Relaxed structures: Imma Zn2SnO4(100) [spinel (110)] on P21/m HfSe3(10-1)

2 cells of Zn2SnO4(100) on 3 of HfSe3(10-1), with [01-1] along [111]; the film is strained by +4.9% and +1.4% in the plane and −2.7% along its normal. The learned potential PET-MAD placed the film on the substrate, for up to three pairs of terminations. DFT then relaxed up to 6 Å on each side of the interface, with the rest of the substrate held and the rest of the film rigid, and the same atoms of each slab alone.

The interface (30 Hf, 128 O, 90 Se, 32 Sn and 64 Zn atoms), relaxed in r2SCAN+rVV10:
344
Lattice="3.723 10.2875 0 -11.1691 0 0 0 0 61.44" pbc="T T F"
Se -6.515 6.624 6.964
Se -2.792 6.624 6.964
Se 0.931 6.624 6.964
Se -6.521 3.109 7.17
Se -2.798 3.109 7.17
Se 0.925 3.109 7.17
Se -4.652 9.56 7.285
Se -0.929 9.56 7.285
Se 2.794 9.56 7.285
Hf -8.38 5.003 7.937
Hf -4.657 5.003 7.937
Hf -0.934 5.003 7.937
Hf -6.518 8.6 9.024
Hf -2.795 8.6 9.024
Hf 0.928 8.6 9.024
Se -8.378 0.262 9.421
Se -4.655 0.262 9.421
Se -0.932 0.262 9.421
Se -6.515 3.699 9.462
Se -2.792 3.699 9.462
Se 0.931 3.699 9.462
Se -8.376 6.836 9.928
Se -4.653 6.836 9.928
Se -0.93 6.836 9.928
Se -6.515 8.842 11.941
Se -2.792 8.842 11.941
Se 0.931 8.842 11.941
Se -8.377 1.552 12.276
Se -4.654 1.552 12.276
Se -0.931 1.552 12.276
Se -6.515 5.1 12.285
Se -2.792 5.1 12.285
Se 0.931 5.1 12.285
Hf -8.377 7.043 12.734
Hf -4.654 7.043 12.734
Hf -0.931 7.043 12.734
Hf -10.238 0.533 14.004
Hf -6.515 0.533 14.004
Hf -2.792 0.533 14.004
Se -8.377 2.476 14.453
Se -4.654 2.476 14.453
Se -0.931 2.476 14.453
Se -6.515 6.023 14.462
Se -2.792 6.023 14.462
Se 0.931 6.023 14.462
Se -4.654 9.021 14.797
Se -0.931 9.021 14.797
Se 2.792 9.021 14.797
Se -10.238 0.721 16.862
Se -6.515 0.721 16.862
Se -2.792 0.721 16.862
Se -8.377 3.719 17.197
Se -4.654 3.719 17.197
Se -0.931 3.719 17.197
Se -6.515 7.266 17.206
Se -2.792 7.266 17.206
Se 0.931 7.266 17.206
Hf -4.654 9.209 17.654
Hf -0.931 9.209 17.654
Hf 2.792 9.209 17.654
Hf -6.515 2.699 18.925
Hf -2.792 2.699 18.925
Hf 0.931 2.699 18.925
Se -8.377 4.642 19.373
Se -4.654 4.642 19.373
Se -0.931 4.642 19.373
Se -6.515 8.19 19.383
Se -2.792 8.19 19.383
Se 0.931 8.19 19.383
Se -8.377 0.9 19.718
Se -4.654 0.9 19.718
Se -0.931 0.9 19.718
Se -6.515 2.888 21.782
Se -2.792 2.888 21.782
Se 0.931 2.888 21.782
Se -8.377 5.886 22.117
Se -4.654 5.886 22.117
Se -0.931 5.886 22.117
Se -6.515 9.433 22.127
Se -2.792 9.433 22.127
Se 0.931 9.433 22.127
Hf -8.377 1.089 22.575
Hf -4.654 1.089 22.575
Hf -0.931 1.089 22.575
Hf -6.515 4.866 23.845
Hf -2.792 4.866 23.845
Hf 0.931 4.866 23.845
Se -10.238 0.069 24.303
Se -6.515 0.069 24.303
Se -2.792 0.069 24.303
Se -8.377 6.809 24.294
Se -4.654 6.809 24.294
Se -0.931 6.809 24.294
Se -8.377 3.066 24.638
Se -4.654 3.066 24.638
Se -0.931 3.066 24.638
Se -2.782 5.024 26.656
Se -6.465 1.371 26.812
Se 0.969 5.014 26.792
Se -6.544 5.051 26.78
Se -2.809 1.248 27.128
Se -0.819 7.975 27.108
Se -4.694 8.101 27.069
Se -10.257 1.204 27.186
Se 2.765 8.058 27.408
Hf -8.35 3.137 27.454
Hf -0.938 3.191 27.467
Hf -4.635 3.257 27.491
Hf -2.872 7.108 28.583
Hf -6.285 7.05 28.803
Se -6.475 1.949 29.083
Hf 0.88 7.072 29.055
Se -10.187 2.25 29.305
Se -2.776 2.269 29.253
Se -1.025 9.007 29.306
Se -1.041 5.218 29.4
Se -8.278 5.14 29.487
Se -4.577 5.211 29.609
Se 2.999 8.874 29.613
Se -4.561 8.425 30.547
Zn -8.141 0.53 31.334
O -8.421 4.59 31.279
O 0.809 7.049 31.269
O -6.598 1.906 31.483
O -0.99 9.692 31.458
Zn -1.02 5.748 31.601
O -9.011 1.977 32.623
Sn -7.356 3.316 32.703
Sn 1.923 5.92 32.669
O -7.578 7.022 32.731
Zn -3.425 7.998 32.733
Sn 0.067 8.511 32.66
Sn -5.446 0.767 32.769
O -3.802 1.925 32.824
O -5.782 4.553 32.781
O 0.18 4.748 32.783
O -1.603 7.155 32.771
O 1.733 9.651 32.754
O -3.479 9.96 32.934
Zn 0.534 2.874 33.08
Zn -4.104 3.755 33.102
Zn -7.771 8.861 33.118
Zn -2.66 0.781 34.009
O -8.443 4.524 33.995
Zn -6.349 6.015 33.956
O 0.961 7.162 34.072
O -0.808 9.733 34.148
Zn -8.198 0.815 34.248
O -0.827 2.044 34.226
O -6.468 2.062 34.178
O -2.718 4.621 34.226
O -4.569 7.187 34.217
O -6.44 9.754 34.239
Zn -0.765 6.002 34.308
Sn 0.073 0.743 35.638
O -9.363 1.869 35.594
O -3.4 2.064 35.631
Zn -5.325 2.797 35.648
Sn -1.797 3.324 35.621
O -0.147 4.575 35.638
O -5.375 4.807 35.623
Sn -3.649 5.902 35.627
O -7.135 7.206 35.583
Zn 2.105 7.928 35.623
Sn -5.499 8.468 35.624
Zn -1.953 9.038 35.615
O 2.07 9.935 35.612
Zn -9.395 3.881 35.652
O -1.912 7.013 35.655
O -3.875 9.72 35.685
O -0.857 2.038 36.999
O -2.705 4.617 37
O -4.58 7.182 36.999
O -6.428 9.76 37
Zn -8.297 0.755 37.072
Zn -2.712 0.759 37.073
O -6.443 2.036 37.145
O -8.29 4.618 37.145
Zn -6.435 5.903 37.073
Zn -0.851 5.899 37.072
O 1.004 7.179 37.145
O -0.844 9.762 37.145
Sn -5.504 0.756 38.528
O -3.755 1.863 38.528
O -9.009 2.065 38.526
Zn 0.255 2.781 38.529
Sn -7.366 3.328 38.526
Zn -3.82 3.876 38.528
O -5.723 4.592 38.527
O 0.192 4.795 38.529
Sn 1.942 5.899 38.528
O -7.478 7.007 38.528
O -1.563 7.209 38.526
Zn -3.468 7.925 38.529
Sn 0.08 8.472 38.526
Zn -7.543 9.02 38.528
O 1.723 9.735 38.527
O -3.531 9.939 38.529
O -6.442 2.038 39.91
O -8.29 4.617 39.91
O 1.004 7.182 39.91
O -0.844 9.76 39.91
Zn -8.296 0.759 39.983
Zn -2.712 0.755 39.983
Zn -6.435 5.899 39.983
Zn -0.85 5.903 39.983
O -0.858 2.036 40.055
O -2.706 4.618 40.055
O -4.581 7.179 40.055
O -6.429 9.762 40.055
Sn 0.081 0.756 41.439
O -9.339 1.863 41.439
O -3.424 2.065 41.437
Zn -5.329 2.781 41.439
Sn -1.781 3.328 41.437
Zn -9.404 3.876 41.439
O -0.138 4.592 41.438
O -5.393 4.795 41.439
Sn -3.642 5.899 41.439
O -1.893 7.007 41.439
O -7.147 7.209 41.437
Zn 2.117 7.925 41.439
Sn -5.504 8.472 41.437
Zn -1.958 9.02 41.439
O -3.861 9.735 41.438
O 2.053 9.939 41.439
O -0.857 2.038 42.82
O -2.705 4.617 42.821
O -4.58 7.182 42.82
O -6.428 9.76 42.821
Zn -8.297 0.755 42.894
Zn -2.712 0.759 42.894
Zn -6.435 5.903 42.894
Zn -0.851 5.899 42.894
O -6.443 2.036 42.966
O -8.29 4.618 42.966
O 1.004 7.179 42.966
O -0.844 9.762 42.966
Sn -5.504 0.756 44.349
O -3.755 1.863 44.349
O -9.009 2.065 44.348
Sn -7.366 3.328 44.347
Zn -3.82 3.876 44.349
O -5.723 4.592 44.349
Sn 1.942 5.899 44.349
O -7.478 7.007 44.349
O -1.563 7.209 44.348
Sn 0.08 8.472 44.347
Zn -7.543 9.02 44.349
O 1.723 9.735 44.349
Zn 0.255 2.781 44.35
O 0.192 4.795 44.35
Zn -3.468 7.925 44.35
O -3.531 9.939 44.35
O -6.442 2.038 45.731
O -8.29 4.617 45.732
O 1.004 7.182 45.731
O -0.844 9.76 45.732
Zn -8.296 0.759 45.805
Zn -2.712 0.755 45.804
Zn -6.435 5.899 45.804
Zn -0.85 5.903 45.805
O -0.858 2.036 45.877
O -2.706 4.618 45.877
O -4.581 7.179 45.877
O -6.429 9.762 45.877
Sn 0.081 0.756 47.26
O -9.339 1.863 47.26
O -3.424 2.065 47.258
Zn -5.329 2.781 47.261
Sn -1.781 3.328 47.258
Zn -9.404 3.876 47.26
O -0.138 4.592 47.259
O -5.393 4.795 47.261
Sn -3.642 5.899 47.26
O -1.893 7.007 47.26
O -7.147 7.209 47.258
Zn 2.117 7.925 47.261
Sn -5.504 8.472 47.258
Zn -1.958 9.02 47.26
O -3.861 9.735 47.259
O 2.053 9.939 47.261
O -0.857 2.038 48.642
O -2.705 4.617 48.642
O -4.58 7.182 48.642
O -6.428 9.76 48.642
Zn -8.297 0.755 48.715
Zn -2.712 0.759 48.715
Zn -6.435 5.903 48.715
Zn -0.851 5.899 48.715
O -6.443 2.036 48.787
O -8.29 4.618 48.787
O 1.004 7.179 48.787
O -0.844 9.762 48.787
Sn -5.516 0.744 50.155
O -3.772 1.872 50.168
O -9.003 2.058 50.166
Zn 0.214 2.762 50.212
Sn -7.379 3.325 50.163
Zn -3.78 3.899 50.175
O -5.727 4.582 50.167
O 0.195 4.787 50.16
Sn 1.93 5.888 50.155
O -7.495 7.016 50.168
O -1.556 7.202 50.166
Zn -3.509 7.906 50.212
Sn 0.067 8.469 50.163
Zn -7.503 9.043 50.175
O 1.719 9.726 50.167
O -3.528 9.93 50.16
Zn -2.595 0.853 51.53
O -8.303 4.618 51.542
Zn -6.319 5.997 51.53
O -0.856 9.762 51.542
O -6.423 2.047 51.551
O 1.023 7.191 51.551
O -2.776 4.582 51.729
O -6.499 9.726 51.729
Zn -8.301 0.792 51.757
O -0.903 2.017 51.76
Zn -0.855 5.936 51.757
O -4.626 7.161 51.76
Zn -9.675 3.727 52.642
Zn -2.229 8.87 52.642
Zn -5.126 2.902 52.73
Zn 2.32 8.046 52.73
O -9.385 1.923 52.998
O -0.121 4.58 53.008
O -1.939 7.067 52.998
O -3.844 9.724 53.008
O -3.509 1.986 53.105
O -5.486 4.723 53.102
O -7.232 7.129 53.105
O 1.96 9.867 53.102
Sn 0.151 0.763 53.221
Sn -1.757 3.42 53.225
Sn -3.572 5.907 53.221
Sn -5.481 8.564 53.225
Zn -2.581 0.817 54.285
Zn -6.304 5.961 54.285
O -2.85 4.529 54.447
O -6.574 9.673 54.447
O -1.036 1.928 54.48
O -4.759 7.071 54.48

The strained slab of Imma Zn2SnO4(100) [spinel (110)] alone (128 O, 32 Sn and 64 Zn atoms), relaxed in r2SCAN+rVV10:
224
Lattice="3.723 10.2875 0 -11.1691 0 0 0 0 38.4" pbc="T T F"
O -6.623 1.907 7.619
O -8.425 4.517 7.647
O 0.823 7.051 7.618
O -0.979 9.66 7.647
Zn -8.182 0.787 7.796
Zn -0.736 5.931 7.795
Sn -5.443 0.742 8.877
Sn -7.349 3.394 8.874
Sn 2.003 5.886 8.877
Sn 0.097 8.537 8.874
O -9.083 1.97 8.993
O 0.106 4.714 8.995
O -1.637 7.114 8.993
O -3.618 9.858 8.995
O -3.811 1.901 9.095
O -5.715 4.553 9.088
O -7.534 7.045 9.094
O 1.731 9.697 9.088
Zn 0.48 2.9 9.391
Zn -3.243 8.044 9.391
Zn -4.1 3.703 9.486
Zn -7.823 8.846 9.486
Zn -2.711 0.777 10.333
O -6.487 1.998 10.344
Zn -6.434 5.921 10.333
O 0.959 7.142 10.344
O -8.374 4.556 10.366
O -0.928 9.699 10.366
O -0.839 2.029 10.544
O -4.562 7.173 10.544
Zn -8.178 0.837 10.564
O -2.718 4.599 10.555
Zn -0.731 5.981 10.564
O -6.441 9.743 10.555
Sn 0.07 0.728 11.941
O -9.36 1.853 11.925
O -3.414 2.043 11.921
Zn -5.376 2.74 11.887
Sn -1.792 3.308 11.931
Zn -9.367 3.881 11.928
O -0.145 4.563 11.925
O -5.381 4.769 11.93
Sn -3.653 5.871 11.941
O -1.914 6.997 11.925
O -7.137 7.187 11.921
Zn 2.071 7.884 11.887
Sn -5.515 8.451 11.931
Zn -1.921 9.025 11.927
O -3.868 9.707 11.925
O 2.065 9.912 11.93
O -0.857 2.02 13.305
O -2.705 4.598 13.306
O -4.58 7.164 13.305
O -6.428 9.742 13.306
Zn -8.296 0.737 13.378
Zn -2.712 0.741 13.379
Zn -6.434 5.885 13.379
Zn -0.85 5.88 13.378
O -6.442 2.018 13.45
O -8.29 4.6 13.45
O 1.004 7.161 13.45
O -0.844 9.744 13.45
Sn -5.503 0.738 14.834
O -3.754 1.845 14.834
O -9.008 2.047 14.832
Zn 0.256 2.763 14.834
Sn -7.366 3.31 14.832
Zn -3.819 3.858 14.834
O -5.723 4.574 14.833
O 0.192 4.777 14.835
Sn 1.943 5.881 14.834
O -7.477 6.989 14.834
O -1.562 7.191 14.832
Zn -3.467 7.907 14.834
Sn 0.08 8.454 14.832
Zn -7.542 9.002 14.834
O 1.724 9.717 14.833
O -3.531 9.921 14.835
O -6.442 2.02 16.215
O -8.289 4.598 16.216
O 1.005 7.164 16.215
O -0.843 9.742 16.216
Zn -8.296 0.741 16.289
Zn -2.712 0.737 16.289
Zn -6.435 5.88 16.289
Zn -0.85 5.885 16.289
O -0.858 2.018 16.361
O -2.705 4.6 16.361
O -4.581 7.161 16.361
O -6.428 9.744 16.361
Sn 0.081 0.738 17.744
O -9.339 1.845 17.744
O -3.424 2.047 17.743
Zn -5.329 2.763 17.745
Sn -1.781 3.31 17.742
Zn -9.404 3.858 17.744
O -0.138 4.574 17.744
O -5.393 4.777 17.745
Sn -3.642 5.881 17.744
O -1.893 6.989 17.744
O -7.147 7.191 17.743
Zn 2.117 7.907 17.745
Sn -5.504 8.454 17.742
Zn -1.958 9.002 17.744
O -3.861 9.717 17.744
O 2.054 9.921 17.745
O -0.857 2.02 19.126
O -2.705 4.598 19.127
O -4.58 7.164 19.126
O -6.428 9.742 19.127
Zn -8.296 0.737 19.199
Zn -2.712 0.741 19.2
Zn -6.434 5.885 19.2
Zn -0.85 5.88 19.199
O -6.442 2.018 19.272
O -8.29 4.6 19.272
O 1.004 7.161 19.272
O -0.844 9.744 19.272
Sn -5.503 0.738 20.655
O -3.754 1.845 20.655
O -9.008 2.047 20.653
Zn 0.256 2.763 20.656
Sn -7.366 3.31 20.653
Zn -3.819 3.858 20.655
O -5.723 4.574 20.654
O 0.192 4.777 20.656
Sn 1.943 5.881 20.655
O -7.477 6.989 20.655
O -1.562 7.191 20.653
Zn -3.467 7.907 20.656
Sn 0.08 8.454 20.653
Zn -7.542 9.002 20.655
O 1.724 9.717 20.654
O -3.531 9.921 20.656
O -6.441 2.02 22.037
O -8.289 4.598 22.037
O 1.005 7.164 22.037
O -0.843 9.742 22.037
Zn -8.296 0.741 22.11
Zn -2.712 0.737 22.11
Zn -6.435 5.88 22.11
Zn -0.85 5.885 22.11
O -0.858 2.018 22.182
O -2.705 4.6 22.182
O -4.581 7.161 22.182
O -6.428 9.744 22.182
Sn 0.081 0.738 23.566
O -9.339 1.845 23.566
O -3.424 2.047 23.564
Zn -5.329 2.763 23.566
Sn -1.781 3.31 23.564
Zn -9.404 3.858 23.566
O -0.138 4.574 23.565
O -5.393 4.777 23.566
Sn -3.642 5.881 23.566
O -1.893 6.989 23.566
O -7.147 7.191 23.564
Zn 2.117 7.907 23.566
Sn -5.504 8.454 23.564
Zn -1.958 9.002 23.566
O -3.861 9.717 23.565
O 2.054 9.921 23.566
O -0.857 2.02 24.947
O -2.705 4.598 24.948
O -4.58 7.164 24.947
O -6.428 9.742 24.948
Zn -8.296 0.737 25.021
Zn -2.712 0.741 25.021
Zn -6.434 5.885 25.021
Zn -0.85 5.88 25.021
O -6.442 2.018 25.093
O -8.29 4.6 25.093
O 1.004 7.161 25.093
O -0.844 9.744 25.093
Sn -5.516 0.726 26.46
O -3.772 1.854 26.474
O -9.002 2.041 26.472
Zn 0.214 2.744 26.518
Sn -7.378 3.307 26.469
Zn -3.779 3.881 26.481
O -5.726 4.564 26.473
O 0.196 4.769 26.466
Sn 1.93 5.87 26.46
O -7.495 6.998 26.474
O -1.556 7.184 26.472
Zn -3.509 7.888 26.518
Sn 0.068 8.451 26.469
Zn -7.502 9.025 26.481
O 1.72 9.708 26.473
O -3.527 9.912 26.466
Zn -2.595 0.835 27.835
O -8.302 4.6 27.848
Zn -6.318 5.979 27.835
O -0.856 9.744 27.848
O -6.422 2.029 27.857
O 1.024 7.173 27.857
O -2.776 4.564 28.035
O -6.499 9.708 28.035
Zn -8.3 0.774 28.063
O -0.902 1.999 28.066
Zn -0.854 5.918 28.063
O -4.625 7.143 28.066
Zn -9.675 3.709 28.948
Zn -2.229 8.852 28.948
Zn -5.125 2.884 29.036
Zn 2.321 8.028 29.036
O -9.385 1.905 29.304
O -0.121 4.562 29.314
O -1.939 7.049 29.304
O -3.844 9.706 29.314
O -3.509 1.968 29.411
O -5.486 4.705 29.407
O -7.232 7.111 29.411
O 1.96 9.849 29.407
Sn 0.151 0.745 29.526
Sn -1.757 3.402 29.53
Sn -3.572 5.889 29.526
Sn -5.48 8.546 29.53
Zn -2.58 0.799 30.59
Zn -6.303 5.943 30.59
O -1.036 1.91 30.786
O -2.85 4.511 30.753
O -4.759 7.053 30.786
O -6.573 9.655 30.753

The interface (30 Hf, 128 O, 90 Se, 32 Sn and 64 Zn atoms), relaxed in r2SCAN+rVV10:
344
Lattice="3.723 10.2875 0 -11.1691 0 0 0 0 61.44" pbc="T T F"
Se -6.515 6.624 6.66
Se -2.792 6.624 6.66
Se 0.931 6.624 6.66
Se -6.521 3.109 6.866
Se -2.798 3.109 6.866
Se 0.925 3.109 6.866
Se -4.652 9.56 6.981
Se -0.929 9.56 6.981
Se 2.794 9.56 6.981
Hf -8.38 5.003 7.633
Hf -4.657 5.003 7.633
Hf -0.934 5.003 7.633
Hf -6.518 8.6 8.72
Hf -2.795 8.6 8.72
Hf 0.928 8.6 8.72
Se -8.378 0.262 9.117
Se -4.655 0.262 9.117
Se -0.932 0.262 9.117
Se -6.515 3.699 9.157
Se -2.792 3.699 9.157
Se 0.931 3.699 9.157
Se -8.376 6.836 9.623
Se -4.653 6.836 9.623
Se -0.93 6.836 9.623
Se -6.515 8.842 11.637
Se -2.792 8.842 11.637
Se 0.931 8.842 11.637
Se -8.377 1.552 11.971
Se -4.654 1.552 11.971
Se -0.931 1.552 11.971
Se -6.515 5.1 11.981
Se -2.792 5.1 11.981
Se 0.931 5.1 11.981
Hf -8.377 7.043 12.43
Hf -4.654 7.043 12.43
Hf -0.931 7.043 12.43
Hf -10.238 0.533 13.7
Hf -6.515 0.533 13.7
Hf -2.792 0.533 13.7
Se -8.377 2.476 14.148
Se -4.654 2.476 14.148
Se -0.931 2.476 14.148
Se -6.515 6.023 14.158
Se -2.792 6.023 14.158
Se 0.931 6.023 14.158
Se -4.654 9.021 14.493
Se -0.931 9.021 14.493
Se 2.792 9.021 14.493
Se -10.238 0.721 16.557
Se -6.515 0.721 16.557
Se -2.792 0.721 16.557
Se -8.377 3.719 16.892
Se -4.654 3.719 16.892
Se -0.931 3.719 16.892
Se -6.515 7.266 16.901
Se -2.792 7.266 16.901
Se 0.931 7.266 16.901
Hf -4.654 9.209 17.35
Hf -0.931 9.209 17.35
Hf 2.792 9.209 17.35
Hf -6.515 2.699 18.62
Hf -2.792 2.699 18.62
Hf 0.931 2.699 18.62
Se -8.377 4.642 19.069
Se -4.654 4.642 19.069
Se -0.931 4.642 19.069
Se -6.515 8.19 19.078
Se -2.792 8.19 19.078
Se 0.931 8.19 19.078
Se -8.377 0.9 19.413
Se -4.654 0.9 19.413
Se -0.931 0.9 19.413
Se -6.515 2.888 21.478
Se -2.792 2.888 21.478
Se 0.931 2.888 21.478
Se -8.377 5.886 21.813
Se -4.654 5.886 21.813
Se -0.931 5.886 21.813
Se -6.515 9.433 21.822
Se -2.792 9.433 21.822
Se 0.931 9.433 21.822
Hf -8.377 1.089 22.271
Hf -4.654 1.089 22.271
Hf -0.931 1.089 22.271
Hf -6.515 4.866 23.541
Hf -2.792 4.866 23.541
Hf 0.931 4.866 23.541
Se -10.238 0.069 23.999
Se -6.515 0.069 23.999
Se -2.792 0.069 23.999
Se -8.377 6.809 23.99
Se -4.654 6.809 23.99
Se -0.931 6.809 23.99
Se -8.377 3.066 24.334
Se -4.654 3.066 24.334
Se -0.931 3.066 24.334
Se -2.778 5.071 26.387
Se 0.958 5.091 26.373
Se -6.513 5.066 26.517
Se -10.343 1.337 26.618
Se -2.752 1.362 26.695
Se -6.488 1.228 26.758
Hf -8.368 3.107 27.132
Hf -4.632 3.235 27.16
Hf -0.901 3.293 27.191
Se -1.572 7.69 27.287
Se 2.868 8.32 28.018
Se -4.724 8.371 28.131
Hf 0.596 6.751 28.479
Se -0.497 9.32 28.739
Se -10.146 2.005 28.896
Se -6.437 2.146 28.921
Se -2.68 2.243 28.876
Se -8.627 4.929 29.085
Hf -6.572 6.62 29.326
Se -4.546 4.85 29.457
Hf -2.968 6.929 29.497
Se -0.934 5.095 29.678
Se 2.267 8.047 30.307
Se -5.176 8.472 30.518
O -2.197 7.669 31.124
O -9.359 2.535 31.208
O -6.844 5.853 31.22
O -3.271 0.484 31.303
Sn -0.962 9.325 31.383
Sn -8.294 4.148 31.491
Zn 2.223 10.253 31.506
Zn -5.292 4.658 31.773
O -6.644 3.377 32.325
O -5.653 0.235 32.613
O -0.016 8.098 32.639
O -0.115 0.353 32.738
Zn -9.475 1.514 32.706
O -2.121 2.765 32.834
O -9.163 5.342 32.789
O -3.866 5.451 32.797
Zn -3.995 1.47 32.88
Zn -7.631 6.648 32.895
Zn -1.588 6.923 32.902
O -5.814 7.966 32.865
O -8.721 0.313 34.044
Sn -2.868 4.168 34.092
Zn 0.715 4.708 34.105
O -1.204 5.424 34.075
O -2.962 7.86 34.137
O 2.879 8.074 34.13
Zn -3.04 9.884 34.077
O -2.744 0.451 34.235
Sn -1.063 1.653 34.173
O 0.716 2.691 34.151
O -4.521 2.891 34.186
Sn -4.716 6.789 34.159
Zn 0.98 8.757 34.188
Sn -6.632 9.303 34.155
Zn -6.373 3.64 34.267
O -6.438 5.651 34.266
O -0.078 0.327 35.516
O -3.761 5.471 35.53
Zn -9.434 1.595 35.619
O -1.964 2.923 35.573
O -5.674 8.067 35.563
O -5.692 0.331 35.685
Zn -3.773 1.64 35.662
O -7.562 2.882 35.668
O 1.773 5.48 35.701
Zn -2.006 6.702 35.667
Zn -7.511 6.772 35.656
O -0.126 8.014 35.697
O -3.11 0.304 37.063
O -8.364 0.507 37.065
Sn -6.614 1.612 37.064
O -4.865 2.719 37.064
O 1.05 2.921 37.062
Zn -0.855 3.637 37.065
Sn -8.476 4.184 37.062
Zn -4.93 4.732 37.064
O -6.833 5.448 37.063
O -0.918 5.651 37.065
Sn 0.832 6.755 37.064
O 2.582 7.863 37.064
O -2.673 8.065 37.062
Zn -4.578 8.781 37.065
Sn -1.03 9.328 37.062
Zn 2.516 9.876 37.064
O -5.677 0.329 38.447
O -7.552 2.894 38.446
O 1.769 5.473 38.447
O -0.106 8.038 38.446
Zn -9.406 1.615 38.52
Zn -3.822 1.611 38.519
Zn -7.545 6.755 38.519
Zn -1.96 6.759 38.52
O -0.093 0.331 38.591
O -1.968 2.892 38.591
O -3.816 5.474 38.591
O -5.691 8.035 38.591
O -8.694 0.304 39.974
O -2.78 0.507 39.975
Sn -1.029 1.612 39.975
O 0.72 2.719 39.975
O -4.534 2.921 39.973
Zn -6.439 3.637 39.975
Sn -2.891 4.184 39.973
Zn 0.655 4.732 39.975
O -1.248 5.448 39.974
O -6.503 5.651 39.975
Sn -4.752 6.755 39.975
O -3.003 7.863 39.975
O 2.912 8.065 39.973
Zn 1.007 8.781 39.975
Sn -6.614 9.328 39.973
Zn -3.068 9.876 39.975
O -0.092 0.329 41.357
Zn -9.407 1.611 41.43
Zn -3.822 1.615 41.43
O -1.967 2.894 41.356
O -3.815 5.473 41.357
Zn -7.545 6.759 41.43
Zn -1.961 6.755 41.43
O -5.69 8.038 41.356
O -5.677 0.331 41.502
O -7.553 2.892 41.502
O 1.769 5.474 41.502
O -0.106 8.035 41.502
O -3.11 0.304 42.885
O -8.364 0.507 42.886
Sn -6.614 1.612 42.885
O -4.865 2.719 42.885
O 1.05 2.921 42.884
Zn -0.855 3.637 42.886
Sn -8.476 4.184 42.883
Zn -4.93 4.732 42.885
O -6.833 5.448 42.885
O -0.918 5.651 42.886
Sn 0.832 6.755 42.885
O 2.582 7.863 42.885
O -2.673 8.065 42.884
Zn -4.578 8.781 42.886
Sn -1.03 9.328 42.883
Zn 2.516 9.876 42.885
O -5.677 0.329 44.268
Zn -9.406 1.615 44.341
Zn -3.822 1.611 44.34
O -7.552 2.894 44.267
O 1.769 5.473 44.268
Zn -7.545 6.755 44.34
Zn -1.96 6.759 44.341
O -0.106 8.038 44.267
O -0.093 0.331 44.413
O -1.968 2.892 44.413
O -3.816 5.474 44.413
O -5.691 8.035 44.413
O -8.694 0.304 45.795
O -2.78 0.507 45.797
Sn -1.029 1.612 45.796
O 0.72 2.719 45.796
O -4.534 2.921 45.794
Zn -6.439 3.637 45.797
Sn -2.891 4.184 45.794
Zn 0.655 4.732 45.796
O -1.248 5.448 45.795
O -6.503 5.651 45.797
Sn -4.752 6.755 45.796
O -3.003 7.863 45.796
O 2.912 8.065 45.794
Zn 1.007 8.781 45.797
Sn -6.614 9.328 45.794
Zn -3.068 9.876 45.796
O -0.092 0.329 47.178
O -1.967 2.894 47.178
O -3.815 5.473 47.178
O -5.69 8.038 47.178
O -5.677 0.331 47.323
Zn -9.407 1.611 47.251
Zn -3.822 1.615 47.252
O -7.553 2.892 47.323
O 1.769 5.474 47.323
Zn -7.545 6.759 47.252
Zn -1.961 6.755 47.251
O -0.106 8.035 47.323
O -3.11 0.304 48.706
O -8.364 0.507 48.707
Sn -6.614 1.612 48.707
O -4.865 2.719 48.707
O 1.05 2.921 48.705
Zn -0.855 3.637 48.707
Sn -8.476 4.184 48.705
Zn -4.93 4.732 48.707
O -6.833 5.448 48.706
O -0.918 5.651 48.707
Sn 0.832 6.755 48.707
O 2.582 7.863 48.707
O -2.673 8.065 48.705
Zn -4.578 8.781 48.707
Sn -1.03 9.328 48.705
Zn 2.516 9.876 48.707
O -5.642 0.347 50.047
O 1.804 5.491 50.047
Zn -9.455 1.565 50.114
O -7.557 2.896 50.076
Zn -2.008 6.709 50.114
O -0.111 8.039 50.076
O -0.14 0.337 50.233
Zn -3.792 1.621 50.158
O -3.863 5.481 50.233
Zn -7.515 6.765 50.158
O -1.966 2.841 50.285
O -5.689 7.985 50.285
Zn 0.657 4.702 51.494
Zn -3.066 9.846 51.494
O -8.672 0.233 51.573
O 0.729 2.73 51.59
O -4.545 2.886 51.63
Sn -2.953 4.171 51.591
O -1.225 5.377 51.573
O -2.994 7.874 51.59
O 2.9 8.03 51.63
Sn -6.676 9.315 51.591
Sn -0.995 1.599 51.735
Zn -6.453 3.618 51.666
Sn -4.718 6.743 51.735
Zn 0.993 8.762 51.666
O -2.756 0.502 51.791
O -6.479 5.646 51.791
Zn -9.206 1.788 52.861
Zn -1.76 6.932 52.861
O -5.758 0.158 52.977
O -10.969 0.457 52.97
O 1.688 5.302 52.977
O -3.522 5.601 52.97
Zn -4.031 1.327 53.055
O -7.535 2.793 53.07
O -1.973 2.936 53.057
Zn -7.754 6.47 53.055
O -0.089 7.936 53.07
O -5.696 8.08 53.057
Zn -1.364 4.317 54.061
Zn -5.087 9.461 54.061
Sn -6.542 1.497 54.203
Sn 0.904 6.641 54.203
O -4.764 2.064 54.697
O -8.487 7.208 54.697
O -8.314 0.74 54.767
O -0.868 5.884 54.767
